Relaxed point defects in MgHg2Cd2Te5 (I-4m2)

Each is one defect in a periodic cell, named by the atoms that it adds and removes. Nearby atoms may have rearranged, and its site needn't be the most stable one. Unless it was free, the lattice is the bulk crystal's, which may come from another functional.

One interstitial Li atom (Cd16Hg16LiMg8Te40), relaxed in r2SCAN+rVV10 with the lattice free:
81
Lattice="-9.232 0 0 0 -9.2427 0 0 0 32.5087" pbc="T T T"
Te -9.229 -6.916 1.54
Te -4.602 -6.916 1.54
Te -9.214 -2.295 1.505
Te -4.617 -2.295 1.505
Cd -6.915 -2.295 3.147
Cd -2.299 -2.295 3.099
Cd -6.915 -6.916 3.165
Cd -2.299 -6.916 3.16
Te -6.915 -9.231 4.777
Te -6.915 -4.601 4.777
Te -2.299 -4.579 4.822
Te -2.299 -0.01 4.822
Hg -9.155 -9.207 6.49
Hg -4.676 -9.207 6.49
Hg -9.155 -4.625 6.49
Hg -4.676 -4.625 6.49
Li -2.299 -2.295 6.572
Te -4.542 -6.916 8.117
Te -0.056 -6.916 8.117
Te -9.16 -2.295 8.153
Te -4.671 -2.295 8.153
Hg -6.915 -6.916 9.605
Hg -2.299 -2.295 9.779
Hg -2.299 -6.916 9.893
Hg -6.915 -2.295 10.082
Te -6.915 -9.12 11.44
Te -6.915 -4.712 11.44
Te -2.299 -4.579 11.452
Te -2.299 -0.01 11.452
Cd -9.222 -9.221 13.087
Cd -4.609 -9.221 13.087
Cd -9.222 -4.611 13.087
Cd -4.609 -4.611 13.087
Te -9.229 -6.916 14.721
Te -4.602 -6.916 14.721
Te -9.211 -2.295 14.704
Te -4.62 -2.295 14.704
Mg -6.915 -6.916 16.288
Mg -2.299 -6.916 16.301
Mg -6.915 -2.295 16.295
Mg -2.299 -2.295 16.268
Te -6.915 -9.225 17.844
Te -2.299 -9.236 17.838
Te -6.915 -4.607 17.844
Te -2.299 -4.596 17.838
Cd -9.226 -9.228 19.487
Cd -4.605 -9.228 19.487
Cd -9.226 -4.604 19.487
Cd -4.605 -4.604 19.487
Te -9.229 -6.916 21.101
Te -4.602 -6.916 21.101
Te -9.221 -2.295 21.104
Te -4.61 -2.295 21.104
Hg -6.915 -6.916 22.733
Hg -2.299 -2.295 22.74
Hg -2.299 -6.916 22.754
Hg -6.915 -2.295 22.751
Te -6.915 -9.223 24.369
Te -2.299 -9.23 24.373
Te -6.915 -4.609 24.369
Te -2.299 -4.602 24.373
Hg -9.222 -9.23 25.996
Hg -4.609 -9.23 25.996
Hg -9.222 -4.602 25.996
Hg -4.609 -4.602 25.996
Te -9.224 -6.916 27.636
Te -4.607 -6.916 27.636
Te -9.219 -2.295 27.645
Te -4.612 -2.295 27.645
Cd -6.915 -6.916 29.246
Cd -2.299 -6.916 29.248
Cd -6.915 -2.295 29.269
Cd -2.299 -2.295 29.252
Te -6.915 -9.217 30.907
Te -2.299 -9.224 30.899
Te -6.915 -4.615 30.907
Te -2.299 -4.608 30.899
Mg -9.227 -9.219 32.452
Mg -4.604 -9.219 32.452
Mg -9.227 -4.613 32.452
Mg -4.604 -4.613 32.452
